Relaxed structures: amorphous SiO2/HfO2 with an oxide layer of 50% Ac and 50% Nb

Each slab has the added oxide between SiO2 below and HfO2 above. Learned potentials melted, quenched and relaxed it. DFT then relaxed only its middle, for up to 12 steps.

A slab (Ac4Hf24Nb4O112Si24), relaxed in r2SCAN:
168
Lattice="10.5 0 0 0 10.5 0 0 0 30" pbc="T T F"
O 2.996 5.014 5.125
O 5.366 3.873 5.526
O 5.246 6.572 5.465
Si 4.455 5.193 5.828
O 0.257 4.085 6.089
O 7.318 8.254 6.06
Si 1.819 4.564 6.192
O 7.016 1.911 6.264
O 10.146 8.079 6.414
O 3.101 0.407 6.646
Si 5.887 7.631 6.55
O 2.465 3.141 6.714
Si 5.922 2.995 6.786
O 4.772 8.794 6.803
O 1.563 6.036 6.856
Si 8.675 8.676 6.898
O 8.685 10.321 6.947
O 2.119 8.527 7.232
Si 8.118 1.306 7.298
Si 0.922 7.451 7.295
Si 3.167 1.871 7.394
O 9.255 2.443 7.409
Si 3.418 9.474 7.379
O 4.739 2.2 7.542
Si 10.026 3.853 7.543
O 4.248 5.209 7.486
O 6.521 4.073 7.877
O 9.201 5.213 7.943
O 6.17 6.789 7.924
O 8.483 7.932 8.324
Si 5.619 5.339 8.396
O 7.323 1.287 8.713
O 0.644 3.569 8.697
O 2.486 1.594 8.849
Si 9.276 6.598 8.842
O 0.328 7.123 8.788
O 3.622 9.763 8.982
Si 1.53 2.632 9.689
O 5.868 5.318 9.98
Si 7.778 1.831 10.207
O 8.69 3.116 10.327
O 8.482 6.276 10.251
O 2.495 3.7 10.438
Si 3.649 9.359 10.501
O 3.933 7.76 10.682
O 0.629 1.909 10.863
O 8.701 0.638 10.951
O 6.353 1.875 10.996
Si 7.046 5.794 11.048
O 2.13 9.653 10.965
O 4.676 10.331 11.313
Si 9.963 1.175 11.788
O 6.135 6.989 11.8
Si 5.215 1.258 11.918
Si 3.173 3.815 11.919
O 3.978 5.247 11.897
Si 4.489 6.783 11.867
O 4.085 2.431 12.143
Ac 9.851 4.595 12.111
O 7.535 4.801 12.145
Si 1.638 9.678 12.478
O 0.214 10.443 12.543
O 2.019 3.769 13.023
O 1.302 8.16 13.01
O 9.549 2.128 13.079
O 9.58 6.827 13.073
O 4.053 7.514 13.256
O 5.833 0.778 13.374
O 2.722 10.216 13.516
O 8.529 9.287 13.963
Nb 9.94 8.182 14.184
Ac 6.246 8.623 14.172
O 7.304 2.687 14.466
Si 8.931 2.659 14.584
O 6.541 6.206 14.641
Nb 2.631 8.008 14.606
Ac 2.39 1.919 14.701
O 9.646 4.095 14.668
Si 6.073 1.661 14.79
O 4.648 2.238 15.158
O 2.062 6.465 15.279
O 1.103 8.993 15.379
O 4.039 8.845 15.589
O 9.527 7.313 15.79
O 6.679 0.56 15.862
O 9.326 1.76 15.869
Nb 6.408 5.78 16.378
O 2.155 3.579 16.559
O 6.564 8.033 16.722
O 5.66 4.14 16.81
Ac 0.201 5.215 16.797
O 4.584 6.393 16.819
O 1.885 0.84 16.918
O 9.47 9.708 16.924
Hf 8.136 0.81 17.224
O 8.086 5.863 17.283
Hf 3.693 4.499 17.422
Hf 0.998 9.637 17.38
Hf 8.482 7.929 17.505
Hf 4.524 8.322 17.512
O 2.582 8.565 18.138
O 2.456 5.824 18.302
O 5.189 10.06 18.425
O 7.678 2.262 18.47
O 10.213 7.36 18.452
Hf 1.853 2.147 18.563
O 0.329 3.536 18.731
O 7.843 9.797 18.74
O 3.497 3.196 18.838
O 0.589 0.235 19.023
O 4.755 7.341 19.277
O 7.722 7.407 19.587
O 3.148 0.737 19.694
Hf 2.624 6.953 19.929
O 6.426 4.859 20.148
Si 7.661 8.98 20.109
Hf 7.187 3.009 20.237
Nb 4.869 10.492 20.155
Hf 9.984 7.093 20.436
O 1.048 5.723 20.531
O 1.117 8.38 20.534
O 5.78 1.581 20.576
O 1.288 2.07 20.687
Hf 0.19 3.754 20.725
Hf 5.817 6.594 20.743
Hf 1.629 10.359 20.686
O 6.217 9.079 20.83
O 8.979 2.494 20.965
O 9.136 5.351 21.046
O 8.998 8.981 21.027
O 3.536 9.198 21.023
O 3.927 5.824 21.057
O 2.234 0.261 22.671
O 7.485 0.261 22.66
O 2.235 3.74 22.669
O 7.486 3.738 22.661
O 2.247 7.249 22.666
O 7.498 7.25 22.656
O 4.763 0.251 22.865
O 10.015 0.252 22.866
O 4.764 3.745 22.865
O 10.015 3.745 22.867
O 4.774 7.249 22.854
O 10.026 7.248 22.857
Hf 8.898 1.997 23.15
Hf 3.659 5.498 23.148
Hf 8.911 5.496 23.143
Hf 3.658 8.999 23.149
Hf 8.911 8.998 23.141
Hf 3.647 1.999 23.157
Hf 6.242 0.25 24.249
Hf 6.242 3.745 24.249
Hf 6.248 7.248 24.241
Hf 0.989 0.249 24.257
Hf 0.99 3.744 24.256
Hf 0.996 7.247 24.25
O 2.285 2 24.638
O 7.535 1.999 24.629
O 2.293 5.497 24.62
O 7.543 5.497 24.612
O 2.292 9 24.622
O 7.543 9.001 24.61
O 5.093 1.999 24.678
O 10.341 1.997 24.68
O 5.103 5.503 24.67
O 10.352 5.501 24.674
O 5.104 8.996 24.671
O 10.351 8.995 24.673

A slab (Ac4Hf24Nb4O112Si24), relaxed in r2SCAN:
168
Lattice="10.5 0 0 0 10.5 0 0 0 30" pbc="T T F"
O 10.183 8.895 5.21
O 0.717 1.18 5.433
O 9.416 6.224 5.481
O 10.373 3.712 5.559
O 7.665 4.291 5.831
O 4.187 0.811 5.928
Si 0.645 10.102 5.905
O 5.076 3.48 5.973
Si 9.2 7.764 5.976
O 7.568 8.087 6.03
O 2.51 2.918 6.11
Si 9.216 4.729 6.135
O 2.205 9.547 6.061
Si 0.905 2.618 6.236
O 4.89 8.663 6.383
Si 3.995 2.358 6.502
O 5.842 6.102 6.54
Si 6.223 4.49 6.579
Si 3.746 9.859 6.602
Si 6.169 7.696 6.839
O 10.27 10.38 7.238
O 9.73 7.758 7.511
O 9.373 4.705 7.765
O 0.59 2.769 7.856
O 4.166 2.169 8.122
O 6.368 3.982 8.107
O 3.679 10.112 8.222
Si 9.988 9.17 8.252
O 6.127 0.39 8.403
O 6.428 7.874 8.462
Si 10.389 3.931 8.778
Si 4.596 0.791 8.885
O 0.977 9.071 8.873
O 8.571 9.499 8.929
Si 6.946 9.495 8.991
O 1.038 4.895 9.518
Si 5.773 3.695 9.625
O 9.473 3.456 10.038
O 4.16 3.608 10.019
O 6.43 2.318 10.26
O 4.229 1.033 10.421
O 6.092 5.043 10.443
Si 1.585 8.694 10.366
O 8.563 5.973 10.521
O 3.164 8.548 10.463
O 6.598 9.887 10.564
O 1.018 7.214 10.846
O 1.984 2.016 11
Si 3.553 2.456 10.981
Si 1.259 5.62 11
Si 6.781 0.993 11.242
Si 9.229 4.61 11.157
O 1.012 9.936 11.31
Si 7.183 5.728 11.396
O 8.2 1.246 11.848
O 0.088 4.957 11.933
O 2.608 5.275 11.877
Si 1.638 0.749 12.037
Ac 4.863 8.501 11.998
O 7.955 4.395 12.183
O 6.586 6.928 12.196
O 5.724 0.762 12.486
O 3.894 3.025 12.507
O 3.073 0.257 12.628
O 0.799 1.415 13.248
Si 3.155 4.377 13.165
Ac 7.85 2.417 13.933
Nb 4.405 0.604 14.035
O 4.194 5.32 14.007
O 1.973 3.831 14.129
O 4.391 9.293 14.367
O 6.372 4 14.767
Nb 0.784 2.477 14.903
O 6.039 1.056 15.03
O 3.207 1.493 15.116
O 9.823 3.757 15.114
O 9.653 1.174 15.185
Si 5.433 5.183 15.18
O 8.693 9.161 15.154
O 6.14 6.675 15.314
O 9.002 6.199 15.716
Nb 7.829 7.737 16.062
Si 9.434 10.336 16.09
Si 9.636 4.86 16.384
O 1.262 2.09 16.587
O 4.672 5.119 16.633
Ac 4.173 7.797 16.608
O 6.258 8.944 16.58
O 0.266 9.783 16.736
Hf 6.122 0.508 16.941
O 0.603 4.897 17.05
O 8.189 0.234 17.161
O 4.231 10.31 17.183
Hf 3.183 1.63 17.266
O 5 2.357 17.274
O 8.521 4.334 17.471
O 8.398 8.01 17.703
O 2.858 3.275 18.43
Hf 4.767 4.185 18.523
Hf 1.389 4.867 18.914
O 3.42 8.401 18.874
O 6.311 0.64 19.037
O 6.619 3.307 19.013
O 3.337 5.643 19.007
O 6.398 5.782 19.028
O 1.101 6.926 18.99
Ac 1.099 9.519 19
O 9.785 0.762 19.135
O 3.042 0.731 19.166
Hf 8.189 9.931 19.236
Nb 8.018 4.663 19.334
O 9.865 5.173 19.5
O 6.52 8.7 19.581
Hf 4.728 9.744 19.691
O 9.382 8.621 20.048
O 1.065 3.113 20.212
O 4.596 3.068 20.422
Hf 6.41 2.013 20.621
Hf 2.809 2.078 20.647
Hf 10.271 6.937 20.649
Hf 2.939 7.054 20.588
Hf 10.008 1.895 20.7
O 8.344 3.192 20.659
Hf 6.219 7.018 20.717
O 8.064 0.564 21.049
O 8.085 6.017 21.004
O 1.408 5.615 21.134
O 1.355 8.245 21.077
O 4.573 8.347 21.091
O 4.757 0.634 21.16
O 1.208 0.726 21.154
O 4.709 5.82 21.179
O 2.968 1.728 22.778
O 6.467 1.726 22.779
O 9.974 1.73 22.78
O 2.966 6.978 22.777
O 6.471 6.974 22.774
O 9.978 6.98 22.778
O 6.467 4.448 22.971
O 2.965 4.45 22.975
O 9.968 4.451 22.971
O 2.969 9.701 22.978
O 6.468 9.698 22.972
O 9.97 9.701 22.977
Hf 1.219 0.316 23.264
Hf 4.717 0.314 23.263
Hf 8.217 0.312 23.264
Hf 1.217 5.567 23.261
Hf 4.715 5.562 23.257
Hf 8.216 5.563 23.259
Hf 2.964 2.978 24.364
Hf 6.465 2.976 24.363
Hf 9.967 2.979 24.364
Hf 2.968 8.226 24.363
Hf 6.468 8.224 24.361
Hf 9.971 8.229 24.366
O 1.218 1.686 24.737
O 4.716 1.681 24.736
O 8.213 1.681 24.735
O 1.218 6.934 24.737
O 4.719 6.929 24.73
O 8.219 6.931 24.73
O 1.214 4.128 24.79
O 4.716 4.122 24.785
O 8.216 4.123 24.786
O 1.22 9.376 24.794
O 4.72 9.371 24.788
O 8.216 9.373 24.789

A slab (Ac4Hf24Nb4O112Si24), relaxed in r2SCAN:
168
Lattice="10.5 0 0 0 10.5 0 0 0 30" pbc="T T F"
O 1.71 0.561 5.305
O 2.025 3.406 5.433
O 8.828 3.955 5.744
O 2.77 6.049 5.695
O 9.518 6.581 5.685
O 4.935 7.755 5.808
O 2.35 8.626 5.813
O 10.242 9.147 5.779
Si 1.447 2 6.026
O 10.325 1.927 6.149
Si 1.227 9.735 6.148
O 7.623 1.511 6.254
Si 3.375 7.465 6.263
Si 2.111 4.739 6.409
O 7.717 8.217 6.359
Si 8.882 2.516 6.521
Si 9.522 5.212 6.527
Si 9.323 7.994 6.467
Si 6.15 8.318 6.779
O 0.576 4.932 6.907
O 5.924 9.937 6.872
Si 6.875 0.625 7.42
O 2.175 1.933 7.483
O 3.033 4.495 7.704
O 1.116 10.161 7.738
O 8.635 5.38 7.895
O 3.365 7.484 7.889
O 9.944 7.774 7.973
O 8.842 2.826 8.118
O 5.944 7.46 8.159
O 8.086 10.448 8.265
O 5.98 1.523 8.412
Si 1.67 0.915 8.636
Si 8.258 4.146 8.87
Si 4.543 7.228 8.978
O 6.67 3.954 9.094
Si 0.306 8.369 9.198
Si 3.422 4.431 9.256
O 2.919 0.312 9.457
Si 5.824 2.679 9.53
O 4.281 3.096 9.577
O 4.311 5.738 9.586
O 0.833 1.829 9.68
O 10.127 9.696 9.785
Si 8.601 10.276 9.828
O 1.428 7.603 9.863
O 2.089 4.194 10.159
O 4.541 8.218 10.251
O 8.689 3.847 10.43
O 8.683 1.172 10.613
O 7.79 9.093 10.587
Si 1.447 2.86 10.801
O 6.446 2.327 10.979
Si 2.985 0.413 11.059
Si 8.072 2.538 11.281
O 2.654 1.958 11.539
O 4.432 10.431 11.613
Si 4.723 8.791 11.744
O 1.856 9.988 11.739
O 0.336 3.224 11.878
Si 7.702 8.713 12.197
O 6.114 8.447 12.412
O 8.488 7.352 12.652
O 8.273 2.676 12.85
O 3.589 8.301 12.815
O 8.235 9.932 13.045
Si 2.241 9.196 13.128
Si 0.338 3.965 13.345
O 9.995 5.354 13.388
O 1.124 8.173 13.582
O 1.906 4.211 13.65
O 4.99 5.93 13.808
Si 8.952 6.489 13.972
Ac 3.333 2.202 14.209
O 2.396 10.35 14.255
O 10.296 2.892 14.439
Ac 10.023 9.962 14.481
O 7.695 5.747 14.68
Ac 2.622 6.308 14.705
O 6.519 3.469 14.83
Nb 8.228 2.773 14.879
O 9.555 7.473 15.134
Nb 5.856 5.315 15.218
O 7.821 1.04 15.484
O 4.149 4.227 15.518
O 4.828 1.603 16.041
O 1.756 1.972 16.084
O 0.602 5.411 16.112
O 5.443 7.029 16.26
O 8.953 3.429 16.433
O 1.936 7.838 16.533
Hf 0.573 3.488 16.747
O 10.314 9.557 16.765
Hf 6.418 0.704 17.005
Hf 0.177 7.218 16.951
O 4.891 9.722 17.221
Hf 4.341 3.108 17.345
O 7.418 9.217 17.26
O 5.835 4.659 17.394
Ac 2.302 10.289 17.383
O 2.535 4.14 17.511
Nb 5.919 8.197 17.65
O 5.927 2.109 18.327
O 8.025 1.028 18.357
O 3.349 1.665 18.526
Hf 9.31 10.001 18.506
O 7.047 6.738 18.644
O 0.229 3.182 18.664
O 9.898 8.022 18.724
O 0.9 6.132 18.751
O 4.07 6.385 18.916
O 0.461 0.419 19.027
Nb 5.955 5.159 19.219
Hf 2.465 4.978 19.287
O 4.424 3.941 19.535
O 5.518 8.631 19.578
O 2.244 8.64 19.781
O 7.194 3.989 19.918
Hf 7.328 1.987 20.055
O 8.287 9.404 20.178
Hf 0.557 2.044 20.263
Hf 0.578 7.431 20.267
Hf 3.789 2.119 20.406
Hf 3.893 7.733 20.395
O 2.134 3.464 20.529
Hf 7.59 7.656 20.465
O 9.161 1.519 20.826
O 2.237 0.972 20.94
O 5.647 1.251 20.87
O 2.271 6.336 20.931
O 5.783 6.353 20.898
O 9.228 6.597 20.895
O 0.443 2.357 22.535
O 3.949 2.353 22.541
O 7.449 2.36 22.547
O 0.448 7.603 22.532
O 3.958 7.601 22.537
O 7.465 7.608 22.54
O 0.453 5.074 22.733
O 3.954 5.074 22.737
O 7.453 5.08 22.743
O 0.451 10.329 22.725
O 3.956 10.326 22.729
O 7.454 10.33 22.736
Hf 2.202 0.941 23.014
Hf 5.704 0.944 23.027
Hf 9.202 0.948 23.02
Hf 2.203 6.187 23.018
Hf 5.704 6.192 23.026
Hf 9.207 6.196 23.022
Hf 0.45 3.604 24.125
Hf 3.95 3.603 24.129
Hf 7.451 3.61 24.133
Hf 0.454 8.856 24.115
Hf 3.956 8.855 24.119
Hf 7.459 8.857 24.125
O 2.195 2.307 24.49
O 5.697 2.31 24.503
O 9.203 2.314 24.498
O 2.204 7.559 24.485
O 5.709 7.56 24.495
O 9.214 7.564 24.497
O 2.205 10.001 24.54
O 5.704 10.001 24.549
O 9.207 10.008 24.547
O 2.201 4.75 24.552
O 5.698 4.753 24.557
O 9.204 4.758 24.554

A slab (Ac4Hf24Nb4O112Si24), relaxed in r2SCAN:
168
Lattice="10.5 0 0 0 10.5 0 0 0 30" pbc="T T F"
O 8.546 9.016 5.186
O 9.991 1.163 5.383
O 8.214 6.169 5.416
O 1.482 3.083 5.811
O 9.409 3.753 5.829
Si 7.879 7.685 5.949
Si 9.007 10.452 5.938
O 6.736 4.058 6.012
O 2.165 5.665 6.095
O 6.249 7.796 6.105
O 7.59 0.715 6.154
Si 10.462 2.546 6.172
Si 8.198 4.75 6.259
O 4.088 3.887 6.432
O 3.49 7.952 6.398
Si 2.477 4.132 6.579
O 5.176 10.099 6.621
Si 4.969 8.501 6.843
Si 2.273 7.023 6.993
O 0.841 7.789 7.042
Si 5.566 3.624 7.06
Si 6.334 0.602 7.173
O 9.816 9.944 7.263
O 5.664 2.043 7.373
O 8.616 7.689 7.387
O 10.492 2.224 7.755
Si 10.016 8.405 7.763
O 8.33 4.993 7.875
O 2.137 4.033 8.164
O 4.992 8.235 8.432
O 6.987 0.029 8.538
O 5.89 4.426 8.459
O 2.608 6.528 8.518
Si 7.31 4.896 9.139
O 0.979 0.242 9.323
Si 0.034 1.585 9.255
Si 2.431 5.163 9.275
O 10.435 8.35 9.312
O 9.027 1.218 9.642
O 6.966 6.36 9.759
O 2.653 8.658 9.84
Si 4.304 8.753 9.804
Si 7.605 0.52 9.984
Si 1.125 9.245 9.979
O 4.443 10.343 10.038
O 3.72 2.288 10.228
O 3.769 4.914 10.151
O 1.168 5.204 10.263
O 0.518 2.667 10.386
O 7.663 4.053 10.506
O 6.64 1.709 10.564
O 5.231 8.008 10.931
Si 3.724 0.889 11.029
Si 3.846 3.627 11.125
O 7.777 9.948 11.139
Si 6.479 6.985 11.167
Si 0.964 3.942 11.281
Si 6.794 3.011 11.476
O 0.735 9.085 11.546
O 2.199 0.645 11.561
O 5.299 3.568 11.836
O 7.913 7.342 11.932
O 2.443 3.693 12.001
O 10.373 4.544 12.296
O 5.893 5.981 12.326
O 4.532 0.976 12.415
Si 1.502 10.091 12.586
Hf 9.193 6.022 12.843
O 7.603 2.754 12.877
O 2.705 9.399 13.399
Ac 8.268 9.465 13.371
O 0.26 0.045 13.53
O 10.089 7.333 13.845
O 5.776 9.682 14.123
Nb 4.244 0.39 14.208
O 8.221 4.942 14.191
Nb 5.685 6.159 14.213
Si 8.259 3.283 14.306
O 4.301 7.287 14.403
O 9.785 2.779 14.498
O 6.995 7.353 14.813
O 2.427 1.081 14.888
O 5.164 1.732 14.969
Ac 1.847 7.666 15.001
O 5.264 4.601 15.117
Hf 0.319 1.259 15.251
O 7.504 2.947 15.681
O 9.222 0.099 15.808
Hf 5.587 8.64 15.932
O 2.607 5.484 15.985
O 3.968 9.813 16.033
Hf 5.589 3.168 16.424
O 6.987 9.668 16.776
O 5.201 6.968 16.915
O 1.377 9.288 16.878
O 0.99 1.599 17.023
O 0.552 6.716 16.964
Hf 2.814 0.82 17.061
Si 8.505 10.024 17.183
O 4.015 2.351 17.282
Ac 8.97 5.249 17.331
O 9.256 8.608 17.555
Nb 2.115 5.516 17.709
O 6.408 4.237 17.98
O 0.831 4.31 18.156
Nb 0.545 8.334 18.252
O 8.515 0.45 18.499
O 3.689 4.931 18.727
Hf 5.571 6.102 18.65
O 7.504 6.632 18.816
O 2.214 7.261 18.811
O 2.832 0.18 18.903
O 8.787 3.74 19.05
O 10.152 6.732 19.501
O 0.254 9.532 19.711
O 4.92 7.584 19.782
O 5.424 2.493 20.043
Hf 7.072 3.625 20.104
Hf 8.964 0.342 20.433
Hf 1.849 0.318 20.512
O 0.141 1.431 20.521
Hf 4.008 3.693 20.527
O 5.576 5.011 20.532
Hf 8.539 7.123 20.462
Ac 0.134 3.852 20.587
Hf 3.265 7.246 20.612
O 2.6 2.191 21.036
O 8.134 9.032 21.015
O 7.957 1.983 21.061
O 8.133 5.293 21.144
O 2.574 5.362 21.101
O 2.509 8.981 21.145
O 3.999 0.206 22.732
O 9.251 0.209 22.74
O 3.998 3.71 22.733
O 9.248 3.712 22.74
O 4 7.209 22.732
O 9.251 7.208 22.739
O 1.472 0.214 22.931
O 6.724 0.216 22.931
O 1.47 3.713 22.929
O 6.723 3.715 22.932
O 1.473 7.213 22.93
O 6.724 7.215 22.933
Hf 2.586 1.964 23.216
Hf 7.838 1.964 23.223
Hf 2.587 5.463 23.217
Hf 7.838 5.464 23.225
Hf 2.588 8.963 23.217
Hf 7.839 8.964 23.224
Hf 0.003 0.213 24.324
Hf 5.251 0.212 24.317
Hf 0.003 3.713 24.323
Hf 5.251 3.713 24.317
Hf 0.003 7.212 24.323
Hf 5.251 7.213 24.318
O 1.149 1.964 24.744
O 3.956 1.961 24.687
O 6.397 1.964 24.745
O 9.208 1.964 24.696
O 1.151 5.462 24.743
O 3.958 5.465 24.688
O 6.398 5.463 24.745
O 9.209 5.465 24.699
O 1.15 8.964 24.743
O 3.958 8.961 24.69
O 6.398 8.966 24.744
O 9.21 8.96 24.697

A slab (Ac4Hf24Nb4O112Si24), relaxed in r2SCAN:
168
Lattice="10.5 0 0 0 10.5 0 0 0 30" pbc="T T F"
O 1.194 2.421 5.213
O 9.444 0.815 5.572
O 3.773 2.955 5.638
O 1.853 4.984 5.595
O 1.628 7.661 5.69
O 5.391 8.342 5.846
Si 2.246 3.444 5.93
O 3.962 6.274 5.917
O 7.312 9.922 5.871
O 5.031 0.62 5.987
Si 0.433 1.247 6.034
O 1.341 10.381 5.991
O 9.752 8.802 6.161
Si 2.404 6.354 6.285
O 6.418 5.698 6.417
Si 0.856 8.887 6.429
Si 8.786 10.09 6.424
Si 4.861 2.137 6.545
Si 5.823 9.786 6.46
O 6.269 3.005 6.557
Si 5.295 6.881 6.56
Si 6.443 4.4 7.409
O 0.125 1.775 7.538
O 2.088 3.343 7.529
O 2.34 6.485 7.914
O 1.108 8.76 8.026
O 8.699 10.322 8.039
O 4.353 1.982 8.096
O 5.719 9.681 8.089
O 5.27 7.155 8.162
O 5.158 4.375 8.405
O 7.704 4.504 8.441
Si 0.986 2.712 8.518
Si 1.553 7.498 8.928
O 7.578 8.13 8.954
Si 5.941 8.342 9.018
O 0.121 3.906 9.165
Si 4.636 3.083 9.258
Si 8.4 9.468 9.379
O 1.261 1.71 9.752
O 0.638 6.524 9.755
O 3.224 3.234 10.022
O 2.45 8.344 10.032
Si 7.736 4.751 10.062
Si 0.074 5.106 10.243
O 9.773 9.11 10.153
O 5.567 2.565 10.48
O 6.429 5.595 10.549
O 9.05 5.552 10.476
O 7.404 10.182 10.466
O 3.283 0.47 10.646
O 5.541 8.086 10.555
Si 2.541 1.902 10.696
O 7.839 3.424 10.983
Si 2.612 9.539 11.117
Si 6.2 6.899 11.473
O 0.783 4.596 11.587
Si 10.211 9.289 11.701
O 1.149 10.029 11.735
Si 6.581 2.752 11.754
Si 7.373 10.314 12.108
O 2.25 2.446 12.202
O 7.601 7.257 12.183
O 3.244 5.037 12.349
O 3.567 9.053 12.279
O 7.046 1.355 12.392
O 10.444 7.867 12.457
O 8.96 9.995 12.494
Si 1.957 4.059 12.552
O 5.197 6.688 12.721
O 6.038 3.595 13.029
O 6.298 9.462 12.985
Si 3.925 5.957 13.493
Nb 8.971 7.291 13.519
Nb 4.619 8.745 13.85
O 1.63 3.991 14.087
O 3.178 7.259 14.082
O 9.45 5.745 14.2
O 3.954 10.159 14.74
O 4.418 5.179 14.811
O 8.774 8.447 14.927
Ac 2.045 1.548 15.019
Nb 5.862 3.486 15.011
O 4.471 2.424 15.366
O 5.323 7.936 15.491
O 7.242 2.484 15.606
Ac 0.802 5.252 15.99
O 10.153 0.056 16.12
O 0.64 2.842 16.209
O 6.274 4.989 16.348
O 0.675 7.832 16.436
Hf 4.65 6.314 16.734
Nb 9.739 8.836 16.657
O 9.286 4.627 17.062
Ac 4.862 10.018 17.088
O 2.827 0.881 17.207
Ac 9.217 2.137 17.249
O 3.084 5.171 17.366
O 8.273 7.563 17.357
O 3.69 7.912 17.662
Hf 7.679 5.346 17.818
O 5.865 6.405 18.521
O 7.306 3.492 18.608
O 9.574 9.472 18.655
O 1.047 2.855 18.895
O 6.615 9.599 18.869
Hf 2.56 1.226 19.096
O 1.037 6.267 19.089
Hf 2.482 4.458 19.201
O 1.752 9.615 19.162
Hf 8.049 8.207 19.276
O 4.256 0.255 19.446
Hf 2.636 7.745 19.397
O 3.584 2.899 19.476
O 8.451 6.194 19.521
O 9.078 1.738 19.934
O 3.57 5.872 20.094
Hf 7.453 2.955 20.47
O 4.262 8.23 20.476
Hf 0.261 9.606 20.494
Hf 10.187 6.108 20.63
Hf 5.429 6.378 20.56
Hf 5.574 9.883 20.578
Hf 0.096 2.783 20.664
O 9.179 4.211 20.838
O 9.429 8.092 20.797
O 1.23 1 20.967
O 1.27 4.534 21.032
O 6.709 8.029 21.006
O 6.633 1.113 21.075
O 6.456 4.652 21.074
O 1.398 8.019 21.103
O 0.119 2.809 22.729
O 5.369 2.807 22.73
O 0.117 6.31 22.728
O 5.367 6.31 22.729
O 0.118 9.811 22.727
O 5.367 9.808 22.728
O 2.647 2.801 22.925
O 7.896 2.803 22.926
O 2.646 6.3 22.924
O 7.896 6.301 22.927
O 2.646 9.801 22.924
O 7.896 9.801 22.924
Hf 1.533 1.052 23.213
Hf 6.783 1.051 23.212
Hf 1.533 4.551 23.213
Hf 6.783 4.553 23.214
Hf 1.534 8.052 23.211
Hf 6.783 8.052 23.213
Hf 4.119 2.801 24.315
Hf 9.37 2.802 24.314
Hf 4.118 6.301 24.314
Hf 9.37 6.302 24.313
Hf 4.119 9.8 24.313
Hf 9.369 9.801 24.313
O 0.165 1.056 24.686
O 2.974 1.05 24.739
O 5.415 1.053 24.685
O 8.224 1.052 24.737
O 0.165 4.557 24.683
O 2.973 4.55 24.739
O 5.414 4.556 24.686
O 8.224 4.551 24.741
O 2.974 8.05 24.737
O 0.165 8.057 24.684
O 5.414 8.056 24.686
O 8.225 8.051 24.738
